Relaxed surfaces of CaRh2As2 (I4/mmm)

Miller indices refer to the conventional cell with roughly a = 4.2 Å, c = 10.2 Å. A slab's termination, or an adsorbate's site, needn't be the most stable one. Unless it was free, the lattice is the bulk crystal's, which may come from another functional.

A (001) slab (6 As, 3 Ca and 6 Rh atoms), relaxed in r2SCAN with the first 5 atoms held:
15
Lattice="4.1383 0 0 0 4.1383 0 0 0 29.3946" pbc="T T F"
Ca 2.069 2.069 12.729
As 0 0 14.011
Rh 2.069 0 15.338
Rh 0 2.069 15.338
As 2.069 2.069 16.666
Ca 0 0 7.881
As 2.069 2.069 8.683
Rh 2.069 0 10.12
Rh 0 2.069 10.12
As 0 0 11.48
Ca 0 0 18.012
As 2.069 2.069 19.462
Rh 2.069 0 20.757
Rh 0 2.069 20.757
As 0 0 22.059

A (001) slab (12 As, 6 Ca and 12 Rh atoms), relaxed in r2SCAN:
30
Lattice="5.8525 0 0 0 5.8525 0 0 0 30.6768" pbc="T T F"
Ca 0 0 7.872
As 2.926 0 8.659
As 0 2.926 8.688
Rh 1.478 1.473 10.06
Rh 4.374 1.473 10.06
Rh 1.478 4.38 10.06
Rh 4.374 4.38 10.06
As 0 0 11.325
As 2.926 2.926 11.452
Ca 2.926 0 12.728
Ca 0 2.926 12.715
As 0 0 14.006
As 2.926 2.926 14.02
Rh 1.459 1.463 15.338
Rh 4.394 1.463 15.338
Rh 1.459 4.389 15.338
Rh 4.394 4.389 15.338
As 2.926 0 16.656
As 0 2.926 16.671
Ca 2.926 2.926 17.948
Ca 0 0 17.962
As 2.926 0 19.224
As 0 2.926 19.352
Rh 1.478 1.454 20.617
Rh 4.374 1.454 20.617
Rh 1.478 4.399 20.617
Rh 4.374 4.399 20.617
As 0 0 21.989
As 2.926 2.926 22.018
Ca 0 2.926 22.805

A (103) slab (12 As, 6 Ca and 12 Rh atoms), relaxed in r2SCAN:
30
Lattice="4.1383 0 0 -2.0692 8.1099 0 0 0 29.6672" pbc="T T F"
As 0 7.16 7.772
Rh 2.069 1.458 7.938
As 0 2.557 8.043
Ca 2.069 4.843 8.172
Rh 2.069 7.897 8.8
Rh 0 6.386 10.127
As 0 3.954 10.388
Ca 2.069 1.614 10.79
As 2.069 7.286 11.097
Rh 2.069 4.82 11.383
Rh 0 3.434 12.845
As 0 1.02 13.16
Ca 0 6.693 13.484
As 2.069 4.314 13.817
Rh 2.069 1.878 14.176
Rh 0 0.279 15.492
As 2.069 5.952 15.851
Ca 0 3.573 16.183
As 2.069 1.137 16.507
Rh 0 6.833 16.822
Rh 2.069 5.446 18.284
As 2.069 2.981 18.57
Ca 0 0.542 18.877
As 0 6.313 19.279
Rh 0 3.881 19.54
Rh 2.069 2.37 20.867
Ca 2.069 5.423 21.495
As 0 7.709 21.624
Rh 0 0.699 21.729
As 0 3.107 21.895

A (105) slab (24 As, 12 Ca and 24 Rh atoms), relaxed in r2SCAN:
60
Lattice="8.2766 0 0 -2.0692 11.5876 0 0 0 26.2031" pbc="T T F"
Ca 0.001 0.161 7.744
As 2.096 2.325 7.772
As 6.179 2.322 7.769
Rh 2.029 4.621 8.444
Rh 6.247 4.619 8.44
As -0.001 5.75 8.71
As 4.138 5.543 8.835
Rh -0.001 2.806 8.939
Rh 4.138 2.838 8.953
Ca 2.069 7.815 9.4
Ca 6.207 7.802 9.429
As -0.017 10.15 9.369
As 4.153 10.143 9.358
Rh 2.084 0.984 9.83
Rh 6.191 0.979 9.824
Rh 2.07 10.74 10.584
Rh 6.205 10.754 10.669
As -0.002 1.615 10.98
As 4.139 1.624 11.007
Ca 2.072 4.121 11.27
Ca 6.205 4.118 11.266
As 0.006 6.525 11.385
As 4.131 6.512 11.4
Rh -0.001 8.99 11.59
Rh 4.137 8.982 11.577
Rh 6.207 7.147 12.54
Rh 2.069 7.175 12.549
As 2.072 9.626 12.752
As 6.204 9.573 12.8
Ca 2.067 0.507 13.104
Ca 6.21 0.499 13.1
As 0.004 3.021 13.403
As 4.136 2.968 13.451
Rh 0.001 5.447 13.663
Rh 4.138 5.418 13.654
Rh 2.07 3.612 14.627
Rh 6.208 3.604 14.613
As 2.076 6.082 14.803
As 6.201 6.069 14.819
Ca 0.002 8.476 14.937
Ca 4.136 8.473 14.933
As 2.069 10.97 15.196
As 6.209 10.978 15.223
Rh 0.003 1.84 15.534
Rh 4.138 1.854 15.619
Rh 2.086 0.027 16.379
Rh 6.193 0.023 16.373
As 6.224 2.444 16.834
As 2.054 2.451 16.845
Ca 0 4.792 16.774
Ca 4.138 4.779 16.803
Rh 2.069 9.756 17.25
Rh 6.208 9.787 17.264
As 2.069 7.051 17.368
As 6.208 6.844 17.493
Rh -0.04 7.975 17.763
Rh 4.179 7.973 17.759
As 0.028 10.272 18.434
As 4.111 10.269 18.431
Ca -0.001 0.845 18.459

A (104) slab (20 As, 10 Ca and 20 Rh atoms), relaxed in r2SCAN with the first 15 atoms held:
50
Lattice="4.1383 0 0 0 19.5694 0 0 0 26.0945" pbc="T T F"
Rh 2.069 4.176 11.944
Ca 0 9.068 11.944
As 2.069 11.502 11.925
Rh 2.069 13.96 11.944
As 2.069 6.634 11.963
Rh 0 2.425 13.047
Rh 0 12.21 13.047
Ca 2.069 17.102 13.047
As 0 19.536 13.028
As 0 14.668 13.066
As 2.069 8.002 14.132
Rh 2.069 0.675 14.151
As 2.069 3.133 14.17
Ca 0 5.567 14.151
Rh 2.069 10.46 14.151
As 2.069 18.501 7.623
Rh 2.069 1.287 7.995
As 0 2.322 8.281
As 0 6.927 8.616
Ca 2.069 4.61 8.717
Rh 0 19.095 8.698
Rh 0 9.293 9.096
As 2.069 10.354 9.381
As 2.069 14.872 9.633
Rh 2.069 7.54 9.744
Ca 0 12.558 9.808
Rh 2.069 17.325 9.75
Ca 2.069 1.026 10.834
As 0 3.435 10.78
Rh 0 15.583 10.775
As 0 18.04 10.815
Rh 0 5.863 10.852
Rh 0 8.768 15.23
As 0 11.203 15.324
Ca 2.069 13.61 15.268
As 0 16.133 15.291
Rh 0 18.632 15.335
Ca 0 2.114 16.246
Rh 2.069 7.105 16.353
Rh 2.069 16.884 16.367
As 2.069 19.362 16.545
As 2.069 4.293 16.721
Rh 0 5.353 17.012
Ca 2.069 10.058 17.394
As 0 7.722 17.473
Rh 0 15.141 17.455
As 0 12.284 17.823
Rh 2.069 13.386 18.082
Ca 0 17.917 18.32
As 2.069 15.747 18.606
